Relaxed surfaces of Pd4Sb (C2/m)

Miller indices refer to the conventional cell with roughly a = 9.7 Å, b = 5.7 Å, c = 12.2 Å, beta = 105.1°. A slab's termination, or an adsorbate's site, needn't be the most stable one. Unless it was free, the lattice is the bulk crystal's, which may come from another functional.

A (001) slab with H added as an adsorbate (1 H, 16 Pd and 4 Sb atoms), relaxed in r2SCAN with the first 12 atoms held:
21
Lattice="5.6 0 0 2.7382 4.8849 0 0 0 24.0541" pbc="T T F"
Pd 2.822 1.653 6.193
Pd 5.612 1.654 6.177
Pd 4.187 4.087 6.177
Sb 6.986 4.093 6.155
Pd 0.026 0.016 8.467
Pd 2.85 0.011 8.475
Pd 1.403 2.481 8.475
Sb 4.205 2.463 8.504
Pd 2.799 1.64 10.777
Pd 5.599 1.64 10.777
Pd 4.168 4.082 10.777
Pd 6.968 4.082 10.777
Sb 1.395 0.82 13.026
Pd 4.186 0.813 13.089
Pd 2.764 3.27 13.089
Pd 5.565 3.252 13.095
Sb 6.949 4.074 15.341
Pd 2.772 1.639 15.427
Pd 5.584 1.619 15.445
Pd 4.16 4.085 15.443
H 1.393 0.817 16.304

A (001) slab with H added as an adsorbate (1 H, 16 Pd and 4 Sb atoms), relaxed in r2SCAN with the first 12 atoms held:
21
Lattice="5.6 0 0 2.7382 4.8849 0 0 0 24.0541" pbc="T T F"
Pd 2.822 1.653 6.193
Pd 5.612 1.654 6.177
Pd 4.187 4.087 6.177
Sb 6.986 4.093 6.155
Pd 0.026 0.016 8.467
Pd 2.85 0.011 8.475
Pd 1.403 2.481 8.475
Sb 4.205 2.463 8.504
Pd 2.799 1.64 10.777
Pd 5.599 1.64 10.777
Pd 4.168 4.082 10.777
Pd 6.968 4.082 10.777
Sb 1.394 0.817 13.055
Pd 4.196 0.802 13.081
Pd 2.751 3.268 13.081
Pd 5.571 3.264 13.09
Pd 2.753 1.613 15.426
Pd 5.605 1.614 15.45
Pd 4.148 4.1 15.45
Sb 6.951 4.072 15.384
H 4.173 2.445 16.101

A (001) slab with S added as an adsorbate (16 Pd, 1 S and 4 Sb atoms), relaxed in r2SCAN with the first 12 atoms held:
21
Lattice="5.6 0 0 2.7382 4.8849 0 0 0 24.0541" pbc="T T F"
Pd 2.822 1.653 6.193
Pd 5.612 1.654 6.177
Pd 4.187 4.087 6.177
Sb 6.986 4.093 6.155
Pd 0.026 0.016 8.467
Pd 2.85 0.011 8.475
Pd 1.403 2.481 8.475
Sb 4.205 2.463 8.504
Pd 2.799 1.64 10.777
Pd 5.599 1.64 10.777
Pd 4.168 4.082 10.777
Pd 6.968 4.082 10.777
Sb 1.393 0.826 12.995
Pd 4.12 0.83 13.114
Pd 5.587 3.185 13.113
Pd 2.816 3.317 13.106
Sb 6.952 4.068 15.287
Pd 5.46 1.474 15.549
Pd 2.682 1.817 15.509
Pd 4.344 4.071 15.513
S 1.4 0.812 17.167

A (001) slab with S added as an adsorbate (16 Pd, 1 S and 4 Sb atoms), relaxed in r2SCAN with the first 12 atoms held:
21
Lattice="5.6 0 0 2.7382 4.8849 0 0 0 24.0541" pbc="T T F"
Pd 2.822 1.653 6.193
Pd 5.612 1.654 6.177
Pd 4.187 4.087 6.177
Sb 6.986 4.093 6.155
Pd 0.026 0.016 8.467
Pd 2.85 0.011 8.475
Pd 1.403 2.481 8.475
Sb 4.205 2.463 8.504
Pd 2.799 1.64 10.777
Pd 5.599 1.64 10.777
Pd 4.168 4.082 10.777
Pd 6.968 4.082 10.777
Sb 1.39 0.814 12.997
Pd 4.197 0.815 13.102
Pd 2.763 3.263 13.102
Pd 5.562 3.259 13.109
Sb 6.95 4.072 15.33
Pd 2.749 1.611 15.413
Pd 5.597 1.613 15.455
Pd 4.144 4.093 15.455
S 4.145 2.428 17.062

A (001) slab (16 Pd and 4 Sb atoms), relaxed in HSE06+D4 with the first 12 atoms held:
20
Lattice="5.6 0 0 2.7382 4.8849 0 0 0 24.0541" pbc="T T F"
Pd 2.822 1.653 6.193
Pd 5.612 1.654 6.177
Pd 4.187 4.087 6.177
Sb 6.986 4.093 6.155
Pd 0.026 0.016 8.467
Pd 2.85 0.011 8.475
Pd 1.403 2.481 8.475
Sb 4.205 2.463 8.504
Pd 2.799 1.64 10.777
Pd 5.599 1.64 10.777
Pd 4.168 4.082 10.777
Pd 6.968 4.082 10.777
Sb 1.395 0.817 12.984
Pd 4.196 0.796 13.028
Pd 2.746 3.271 13.028
Pd 5.574 3.266 13.033
Sb 6.954 4.074 15.245
Pd 2.775 1.626 15.288
Pd 5.596 1.624 15.302
Pd 4.153 4.087 15.302

A (001) slab with S added as an adsorbate (16 Pd, 1 S and 4 Sb atoms), relaxed in HSE06+D4 with the first 12 atoms held:
21
Lattice="5.6 0 0 2.7382 4.8849 0 0 0 24.0541" pbc="T T F"
Pd 2.822 1.653 6.193
Pd 5.612 1.654 6.177
Pd 4.187 4.087 6.177
Sb 6.986 4.093 6.155
Pd 0.026 0.016 8.467
Pd 2.85 0.011 8.475
Pd 1.403 2.481 8.475
Sb 4.205 2.463 8.504
Pd 2.799 1.64 10.777
Pd 5.599 1.64 10.777
Pd 4.168 4.082 10.777
Pd 6.968 4.082 10.777
Sb 1.389 0.826 12.938
Pd 4.075 0.828 13.066
Pd 5.608 3.147 13.063
Pd 2.833 3.353 13.055
Sb 6.961 4.075 15.187
Pd 5.46 1.436 15.432
Pd 2.658 1.86 15.404
Pd 4.396 4.096 15.386
S 1.405 0.811 17.015
